Relaxed structures: P4/nmm BaZrN2(001) on Amm2 BaTiO3(100)

5 cells of BaZrN2(001) on 5 of BaTiO3(100), with [1-20] along [031]; the film is strained by −3.5% and −3.7% in the plane and +4.6% along its normal. The learned potential PET-MAD placed the film on the substrate, for up to three pairs of terminations. DFT then relaxed up to 6 Å on each side of the interface, with the rest of the substrate held and the rest of the film rigid, and the same atoms of each slab alone.

The interface (55 Ba, 60 N, 75 O, 25 Ti and 30 Zr atoms), relaxed in r2SCAN+rVV10:
245
Lattice="-8.0162 4.0134 0 -4.0345 -8.0268 0 0 0 60.48" pbc="T T F"
O -5.98 -5.962 7.936
O -9.983 -1.949 7.936
O -5.97 -1.949 7.936
O -1.956 -1.949 7.936
O -5.959 2.065 7.936
Ba -8.033 -4.016 7.984
Ba -4.02 -4.016 7.984
Ba -8.022 -0.002 7.984
Ba -4.009 -0.002 7.984
Ba -8.012 4.011 7.984
Ti -6.064 -6.054 9.828
O -7.977 -5.98 9.843
O -3.964 -5.98 9.843
O -10.003 -3.945 9.843
O -5.99 -3.945 9.843
Ti -10.067 -2.04 9.828
O -7.966 -1.967 9.843
Ti -6.053 -2.04 9.828
O -3.953 -1.967 9.843
Ti -2.04 -2.04 9.828
O -9.992 0.068 9.843
O -5.979 0.068 9.843
O -1.966 0.068 9.843
O -7.956 2.046 9.843
Ti -6.043 1.973 9.828
O -5.981 -5.965 11.871
Ba -12.045 -4.01 11.88
Ba -8.031 -4.01 11.88
Ba -4.018 -4.01 11.88
O -9.984 -1.951 11.871
O -5.971 -1.951 11.871
O -1.958 -1.951 11.871
Ba -8.021 0.003 11.88
Ba -4.007 0.003 11.88
O -5.96 2.062 11.871
Ti -6.077 -6.061 13.841
O -7.961 -5.971 13.841
O -3.948 -5.971 13.841
O -9.995 -3.932 13.841
O -5.982 -3.932 13.841
Ti -10.08 -2.048 13.841
O -7.951 -1.958 13.841
Ti -6.067 -2.048 13.841
O -3.937 -1.958 13.841
Ti -2.054 -2.048 13.841
O -9.985 0.081 13.841
O -5.971 0.081 13.841
O -1.958 0.081 13.841
Ti -6.056 1.965 13.841
O -7.94 2.055 13.841
O -5.981 -5.965 15.827
Ba -12.045 -4.008 15.827
Ba -8.032 -4.008 15.827
Ba -4.019 -4.008 15.827
O -9.984 -1.952 15.827
O -5.97 -1.952 15.827
O -1.957 -1.952 15.827
Ba -8.022 0.005 15.827
Ba -4.008 0.005 15.827
O -5.96 2.062 15.827
Ti -6.077 -6.061 17.813
O -7.961 -5.971 17.813
O -3.948 -5.971 17.813
O -9.995 -3.932 17.813
O -5.982 -3.932 17.813
Ti -10.08 -2.048 17.813
O -7.951 -1.958 17.813
Ti -6.067 -2.048 17.813
O -3.937 -1.958 17.813
Ti -2.054 -2.048 17.813
O -9.985 0.081 17.813
O -5.971 0.081 17.813
O -1.958 0.081 17.813
Ti -6.056 1.965 17.813
O -7.94 2.055 17.813
O -5.981 -5.965 19.799
Ba -12.045 -4.008 19.799
Ba -8.032 -4.008 19.799
Ba -4.019 -4.008 19.799
O -9.984 -1.952 19.799
O -5.97 -1.952 19.799
O -1.957 -1.952 19.799
Ba -8.022 0.005 19.799
Ba -4.008 0.005 19.799
O -5.96 2.062 19.799
Ti -6.084 -6.084 21.745
Ti -10.067 -2.061 21.745
Ti -6.101 -2.032 21.743
Ti -2.042 -2.039 21.738
O -7.919 -5.968 21.789
O -3.912 -5.957 21.803
O -9.973 -3.893 21.792
O -5.976 -3.906 21.807
O -7.947 -1.941 21.792
O -3.908 -1.931 21.808
O -9.962 0.117 21.807
O -5.971 0.059 21.784
O -1.933 0.102 21.793
Ti -6.074 1.949 21.836
O -7.957 2.077 21.789
Ba -4.004 -3.983 23.74
O -5.947 2.071 23.669
O -5.961 -5.998 23.802
O -9.935 -1.929 23.807
O -5.994 -1.907 23.782
O -1.925 -1.899 23.794
Ba -11.919 -4.07 23.94
Ba -7.93 0.119 23.946
Ba -4.074 0.119 23.916
Ba -8.084 -4.075 23.959
Ti -5.935 -6.08 25.623
Ti -6.039 -2.078 25.592
Ti -2.123 -1.988 25.594
Ti -10.039 -1.903 25.629
O -5.868 -3.889 25.743
O -3.948 -1.933 25.717
O -3.897 -5.832 25.783
O -1.989 -3.838 25.776
O -7.877 -1.887 25.848
O -1.878 0.072 25.843
O -7.733 -5.931 25.994
O -9.954 -3.712 25.992
O -5.933 0.059 26.062
O -7.962 2.077 26.054
Ti -6.141 1.888 26.513
Ba -4.065 -4.017 28.153
N -6.104 1.952 28.358
Ba -6.683 -0.913 28.536
Ba -9.565 -3.214 28.616
Ba -0.913 -1.435 28.557
Ba -3.221 1.439 28.577
N -4.599 -6.777 28.976
N -6.833 -3.573 28.992
N -3.58 -1.296 28.975
N -9.366 -0.566 28.964
Zr -6.08 1.964 30.748
Zr -4.502 -6.804 30.939
Zr -6.852 -3.641 30.947
Zr -3.676 -1.27 30.935
Zr -9.336 -0.437 30.929
N -7.65 0.803 31.549
N -7.245 3.544 31.549
N -8.544 -4.881 31.552
N -4.911 0.411 31.577
N -2.882 -5.668 31.8
N -5.713 -5.248 31.827
N -2.453 -2.835 31.805
N -5.285 -2.414 31.808
N -8.098 -2.034 31.762
N -2.068 -0.027 31.751
Zr -4.082 -4.039 32.534
Zr -9.698 -3.265 32.48
Zr -0.846 -1.628 32.478
Zr -6.492 -0.81 32.483
Zr -3.293 1.572 32.485
N -4.086 -4.043 34.506
N -9.702 -3.24 34.506
N -0.869 -1.635 34.506
N -6.485 -0.832 34.506
N -3.268 1.576 34.506
Ba -4.494 -6.85 34.777
Ba -6.893 -3.639 34.777
Ba -3.676 -1.231 34.777
Ba -9.293 -0.428 34.777
Ba -6.076 1.98 34.777
Ba -4.085 -4.04 37.361
Ba -9.702 -3.238 37.361
Ba -0.868 -1.632 37.361
Ba -6.485 -0.83 37.361
Ba -3.268 1.578 37.361
N -4.495 -6.853 37.632
N -6.895 -3.642 37.632
N -3.678 -1.234 37.632
N -9.295 -0.431 37.632
N -6.078 1.977 37.632
Zr -4.496 -6.853 39.646
Zr -6.895 -3.642 39.646
Zr -3.678 -1.234 39.646
Zr -9.295 -0.431 39.646
Zr -6.078 1.977 39.646
N -2.887 -5.648 40.436
N -5.695 -5.248 40.445
N -8.504 -4.846 40.436
N -2.478 -2.84 40.445
N -5.287 -2.438 40.436
N -8.095 -2.037 40.445
N -2.069 -0.03 40.436
N -4.878 0.371 40.445
N -7.686 0.773 40.436
N -7.277 3.582 40.445
Zr -4.087 -4.042 41.237
Zr -9.703 -3.24 41.237
Zr -0.87 -1.634 41.237
Zr -6.486 -0.831 41.237
Zr -3.269 1.577 41.237
N -4.086 -4.043 43.251
N -9.702 -3.24 43.251
N -0.869 -1.635 43.251
N -6.485 -0.832 43.251
N -3.268 1.576 43.251
Ba -4.494 -6.85 43.522
Ba -6.893 -3.639 43.522
Ba -3.676 -1.231 43.522
Ba -9.293 -0.428 43.522
Ba -6.076 1.98 43.522
Ba -4.085 -4.04 46.106
Ba -9.702 -3.238 46.106
Ba -0.868 -1.632 46.106
Ba -6.485 -0.83 46.106
Ba -3.268 1.578 46.106
N -4.495 -6.853 46.376
N -6.895 -3.642 46.376
N -3.678 -1.234 46.376
N -9.295 -0.431 46.376
N -6.078 1.977 46.376
Zr -4.494 -6.854 48.391
Zr -6.894 -3.644 48.391
Zr -3.677 -1.236 48.391
Zr -9.293 -0.433 48.391
Zr -6.076 1.975 48.391
N -2.885 -5.653 49.161
N -5.693 -5.252 49.176
N -8.502 -4.85 49.161
N -2.476 -2.844 49.176
N -5.285 -2.442 49.161
N -8.093 -2.041 49.176
N -2.068 -0.034 49.161
N -4.876 0.367 49.176
N -7.684 0.769 49.161
N -7.275 3.578 49.176
Zr -4.085 -4.046 49.976
Zr -9.701 -3.243 49.976
Zr -0.867 -1.638 49.976
Zr -6.484 -0.835 49.976
Zr -3.267 1.573 49.976
N -4.085 -4.053 51.975
N -9.702 -3.251 51.975
N -0.868 -1.645 51.975
N -6.485 -0.843 51.975
N -3.268 1.565 51.975
Ba -4.483 -6.851 52.456
Ba -6.883 -3.64 52.456
Ba -3.666 -1.232 52.456
Ba -9.282 -0.429 52.456
Ba -6.065 1.979 52.456

The strained slab of P4/nmm BaZrN2(001) alone (30 Ba, 60 N and 30 Zr atoms), relaxed in r2SCAN+rVV10:
120
Lattice="-8.0162 4.0134 0 -4.0345 -8.0268 0 0 0 38.4" pbc="T T F"
Ba -7.272 -6.397 7.295
Ba -4.055 -3.989 7.295
Ba -9.672 -3.186 7.294
Ba -0.838 -1.581 7.295
Ba -6.455 -0.779 7.295
N -4.466 -6.798 7.66
N -6.866 -3.587 7.66
N -3.649 -1.179 7.66
N -9.265 -0.377 7.66
N -6.048 2.031 7.66
Zr -4.466 -6.798 9.663
Zr -6.865 -3.587 9.663
Zr -3.648 -1.179 9.663
Zr -9.265 -0.376 9.663
Zr -6.048 2.031 9.663
N -2.857 -5.594 10.455
N -5.666 -5.192 10.468
N -8.474 -4.791 10.455
N -11.282 -4.39 10.468
N -2.449 -2.784 10.468
N -5.257 -2.383 10.455
N -8.065 -1.982 10.468
N -2.04 0.025 10.455
N -4.848 0.426 10.468
N -7.657 0.828 10.455
Zr -7.274 -6.396 11.255
Zr -4.057 -3.988 11.255
Zr -9.674 -3.186 11.255
Zr -0.84 -1.58 11.255
Zr -6.457 -0.778 11.255
N -7.276 -6.397 13.268
N -4.059 -3.989 13.268
N -9.675 -3.186 13.268
N -0.841 -1.581 13.268
N -6.458 -0.778 13.268
Ba -4.466 -6.796 13.539
Ba -6.866 -3.585 13.539
Ba -3.649 -1.177 13.539
Ba -9.266 -0.374 13.539
Ba -6.048 2.034 13.539
Ba -7.275 -6.394 16.124
Ba -4.058 -3.986 16.124
Ba -9.675 -3.183 16.124
Ba -0.841 -1.578 16.124
Ba -6.458 -0.776 16.124
N -4.468 -6.799 16.394
N -6.868 -3.588 16.394
N -3.651 -1.18 16.394
N -9.267 -0.377 16.394
N -6.05 2.031 16.394
Zr -4.468 -6.798 18.408
Zr -6.868 -3.588 18.408
Zr -3.651 -1.18 18.408
Zr -9.267 -0.377 18.408
Zr -6.05 2.031 18.408
N -2.86 -5.594 19.198
N -5.668 -5.194 19.208
N -8.476 -4.791 19.198
N -11.284 -4.391 19.208
N -2.451 -2.786 19.208
N -5.259 -2.383 19.198
N -8.067 -1.983 19.208
N -2.042 0.025 19.198
N -4.85 0.425 19.208
N -7.659 0.827 19.198
Zr -7.277 -6.396 19.999
Zr -4.059 -3.988 19.999
Zr -9.676 -3.185 19.999
Zr -0.842 -1.58 19.999
Zr -6.459 -0.777 19.999
N -7.276 -6.397 22.013
N -4.059 -3.989 22.013
N -9.675 -3.186 22.013
N -0.841 -1.581 22.013
N -6.458 -0.778 22.013
Ba -4.466 -6.796 22.284
Ba -6.866 -3.585 22.284
Ba -3.649 -1.177 22.284
Ba -9.266 -0.374 22.284
Ba -6.048 2.034 22.284
Ba -7.275 -6.394 24.868
Ba -4.058 -3.986 24.868
Ba -9.675 -3.183 24.868
Ba -0.841 -1.578 24.868
Ba -6.458 -0.776 24.868
N -4.468 -6.799 25.139
N -6.868 -3.588 25.139
N -3.651 -1.18 25.139
N -9.267 -0.377 25.139
N -6.05 2.031 25.139
Zr -4.467 -6.8 27.153
Zr -6.866 -3.59 27.153
Zr -3.649 -1.182 27.153
Zr -9.266 -0.379 27.153
Zr -6.049 2.029 27.153
N -2.858 -5.599 27.924
N -5.666 -5.197 27.938
N -8.474 -4.796 27.924
N -11.283 -4.395 27.938
N -2.449 -2.79 27.938
N -5.257 -2.388 27.924
N -8.066 -1.987 27.938
N -2.04 0.02 27.924
N -4.849 0.421 27.938
N -7.657 0.823 27.924
Zr -7.274 -6.4 28.738
Zr -4.057 -3.992 28.738
Zr -9.674 -3.189 28.738
Zr -0.84 -1.584 28.738
Zr -6.457 -0.781 28.738
N -4.058 -3.999 30.737
N -9.675 -3.197 30.737
N -0.841 -1.591 30.737
N -6.457 -0.789 30.737
N -3.241 1.619 30.737
Ba -4.456 -6.796 31.218
Ba -6.856 -3.586 31.218
Ba -3.639 -1.178 31.218
Ba -9.255 -0.375 31.218
Ba -6.038 2.033 31.218

The interface (55 Ba, 60 N, 75 O, 25 Ti and 30 Zr atoms), relaxed in r2SCAN+rVV10:
245
Lattice="-8.0162 4.0134 0 -4.0345 -8.0268 0 0 0 60.48" pbc="T T F"
O -7.891 -5.929 7.858
O -3.878 -5.929 7.858
O -9.95 -3.867 7.859
O -5.936 -3.867 7.859
O -7.881 -1.916 7.858
O -3.867 -1.916 7.858
O -9.939 0.146 7.859
O -5.926 0.146 7.859
O -1.912 0.146 7.859
O -7.87 2.098 7.858
Ti -6.092 -6.077 7.979
Ti -10.095 -2.063 7.979
Ti -6.081 -2.063 7.979
Ti -2.068 -2.063 7.979
Ti -6.071 1.95 7.979
Ba -12.043 -4.007 9.776
Ba -8.029 -4.007 9.776
Ba -4.016 -4.007 9.776
Ba -8.018 0.006 9.776
Ba -4.005 0.006 9.776
O -5.973 -5.959 9.857
O -9.976 -1.945 9.857
O -5.963 -1.945 9.857
O -1.949 -1.945 9.857
O -5.952 2.068 9.857
O -7.94 -5.962 11.844
O -3.927 -5.962 11.844
O -9.984 -3.913 11.845
O -5.971 -3.913 11.845
O -7.93 -1.949 11.844
O -3.916 -1.949 11.844
O -9.974 0.1 11.845
O -5.96 0.1 11.845
O -1.947 0.1 11.845
O -7.919 2.064 11.844
Ti -6.096 -6.079 11.86
Ti -10.099 -2.066 11.86
Ti -6.086 -2.066 11.86
Ti -2.073 -2.066 11.86
Ti -6.075 1.947 11.86
O -5.981 -5.965 13.825
Ba -12.045 -4.008 13.825
Ba -8.032 -4.008 13.825
Ba -4.019 -4.008 13.825
O -9.984 -1.952 13.825
O -5.97 -1.952 13.825
O -1.957 -1.952 13.825
Ba -8.022 0.005 13.825
Ba -4.008 0.005 13.825
O -5.96 2.062 13.825
Ti -6.077 -6.061 15.811
O -7.961 -5.971 15.811
O -3.948 -5.971 15.811
O -9.995 -3.932 15.811
O -5.982 -3.932 15.811
Ti -10.08 -2.048 15.811
O -7.951 -1.958 15.811
Ti -6.067 -2.048 15.811
O -3.937 -1.958 15.811
Ti -2.054 -2.048 15.811
O -9.985 0.081 15.811
O -5.971 0.081 15.811
O -1.958 0.081 15.811
Ti -6.056 1.965 15.811
O -7.94 2.055 15.811
O -5.981 -5.965 17.797
Ba -12.045 -4.008 17.797
Ba -8.032 -4.008 17.797
Ba -4.019 -4.008 17.797
O -9.984 -1.952 17.797
O -5.97 -1.952 17.797
O -1.957 -1.952 17.797
Ba -8.022 0.005 17.797
Ba -4.008 0.005 17.797
O -5.96 2.062 17.797
Ti -6.077 -6.061 19.783
O -7.961 -5.971 19.783
O -3.948 -5.971 19.783
O -9.995 -3.932 19.783
O -5.982 -3.932 19.783
Ti -10.08 -2.048 19.783
O -7.951 -1.958 19.783
Ti -6.067 -2.048 19.783
O -3.937 -1.958 19.783
Ti -2.054 -2.048 19.783
O -9.985 0.081 19.783
O -5.971 0.081 19.783
O -1.958 0.081 19.783
Ti -6.056 1.965 19.783
O -7.94 2.055 19.783
Ba -12.032 -4.012 21.742
Ba -8.037 -3.997 21.745
Ba -4.01 -3.994 21.748
O -1.963 -1.955 21.748
Ba -8.019 0.006 21.738
Ba -4.013 -0.003 21.743
O -5.957 2.065 21.743
O -5.981 -5.962 21.786
O -9.985 -1.957 21.759
O -5.971 -1.957 21.758
O -7.972 2.047 23.737
O -7.968 -5.982 23.788
Ti -6.059 -6.043 23.751
O -3.962 -5.969 23.807
O -10.003 -3.945 23.772
O -5.991 -3.941 23.81
Ti -2.019 -2.067 23.803
Ti -10.033 -2.025 23.809
O -7.96 -1.966 23.776
Ti -6.059 -1.989 23.812
O -3.943 -1.967 23.78
O -9.993 0.046 23.772
O -5.977 0.066 23.75
O -1.956 0.082 23.786
Ti -6.079 1.968 23.802
Ba -4.018 -7.926 25.625
Ba -8.033 -4.097 25.619
Ba -4.106 -4.003 25.628
Ba -3.907 -0.001 25.623
O -6.002 -5.976 25.749
O -9.92 -1.983 25.707
O -1.933 -2.002 25.68
O -5.949 -1.86 25.702
Ba -8.04 0.008 25.728
O -6.048 2.057 25.674
Ba -6.173 -6.046 28.571
Ba -8.815 -2.761 28.715
Ba -5.456 -0.684 28.663
Ba -2.872 -3.492 28.849
Ba -7.594 2.657 28.759
N -8.152 -0.053 29.016
N -3.431 -6.565 29.065
N -8.957 -5.545 29.074
N -5.685 -3.304 29.073
N -2.675 -0.807 29.065
Zr -8.159 -0.055 31.045
Zr -3.417 -6.482 31.07
Zr -5.78 -3.286 31.074
Zr -2.577 -0.806 31.064
Zr -4.928 2.37 31.068
N -1.36 -2.456 31.794
N -4.167 -2.055 31.846
N -9.789 -1.25 31.791
N -6.566 1.156 31.823
N -4.572 -4.861 31.907
N -7.389 -4.455 31.912
N -10.202 -4.062 31.866
N -6.978 -1.656 31.851
N -0.957 0.35 31.905
N -3.764 0.762 31.924
Zr -2.96 -3.654 32.647
Zr -7.77 2.753 32.65
Zr -6.187 -6.064 32.679
Zr -8.596 -2.851 32.652
Zr -5.372 -0.451 32.654
N -6.188 -6.068 34.669
N -2.97 -3.66 34.669
N -8.587 -2.857 34.669
N -5.37 -0.449 34.669
N -7.77 2.762 34.669
Ba -3.378 -6.466 34.94
Ba -5.778 -3.256 34.94
Ba -2.561 -0.848 34.94
Ba -8.178 -0.045 34.94
Ba -4.96 2.363 34.94
Ba -6.187 -6.065 37.525
Ba -2.97 -3.657 37.525
Ba -8.587 -2.854 37.525
Ba -5.37 -0.446 37.525
Ba -7.769 2.764 37.525
N -3.38 -6.469 37.795
N -5.78 -3.259 37.795
N -2.563 -0.85 37.795
N -8.179 -0.048 37.795
N -4.962 2.36 37.795
Zr -3.38 -6.469 39.81
Zr -5.78 -3.258 39.81
Zr -2.563 -0.85 39.81
Zr -8.179 -0.048 39.81
Zr -4.962 2.36 39.81
N -4.58 -4.865 40.609
N -7.388 -4.462 40.599
N -10.196 -4.062 40.609
N -1.363 -2.456 40.609
N -4.171 -2.054 40.599
N -6.979 -1.654 40.609
N -9.788 -1.251 40.599
N -0.954 0.354 40.599
N -3.762 0.754 40.609
N -6.571 1.157 40.599
Zr -6.188 -6.067 41.401
Zr -2.971 -3.659 41.401
Zr -8.588 -2.856 41.401
Zr -5.371 -0.448 41.401
Zr -7.771 2.763 41.401
N -6.188 -6.068 43.414
N -2.97 -3.66 43.414
N -8.587 -2.857 43.414
N -5.37 -0.449 43.414
N -7.77 2.762 43.414
Ba -3.378 -6.466 43.685
Ba -5.778 -3.256 43.685
Ba -2.561 -0.848 43.685
Ba -8.178 -0.045 43.685
Ba -4.96 2.363 43.685
Ba -6.187 -6.065 46.269
Ba -2.97 -3.657 46.269
Ba -8.587 -2.854 46.269
Ba -5.37 -0.446 46.269
Ba -7.769 2.764 46.269
N -3.38 -6.469 46.54
N -5.78 -3.259 46.54
N -2.563 -0.85 46.54
N -8.179 -0.048 46.54
N -4.962 2.36 46.54
Zr -3.379 -6.471 48.554
Zr -5.778 -3.26 48.554
Zr -2.561 -0.852 48.554
Zr -8.178 -0.049 48.554
Zr -4.961 2.359 48.554
N -4.578 -4.868 49.339
N -7.386 -4.467 49.325
N -10.195 -4.066 49.339
N -1.361 -2.46 49.339
N -4.169 -2.059 49.325
N -6.978 -1.658 49.339
N -9.786 -1.256 49.325
N -0.952 0.349 49.325
N -3.761 0.751 49.339
N -6.569 1.152 49.325
Zr -6.186 -6.071 50.139
Zr -2.969 -3.663 50.139
Zr -8.586 -2.86 50.139
Zr -5.369 -0.452 50.139
Zr -7.768 2.759 50.139
N -6.187 -6.078 52.138
N -2.97 -3.67 52.138
N -8.586 -2.867 52.138
N -5.37 -0.459 52.138
N -7.769 2.751 52.138
Ba -3.368 -6.467 52.619
Ba -5.768 -3.257 52.619
Ba -2.551 -0.849 52.619
Ba -8.167 -0.046 52.619
Ba -4.95 2.362 52.619
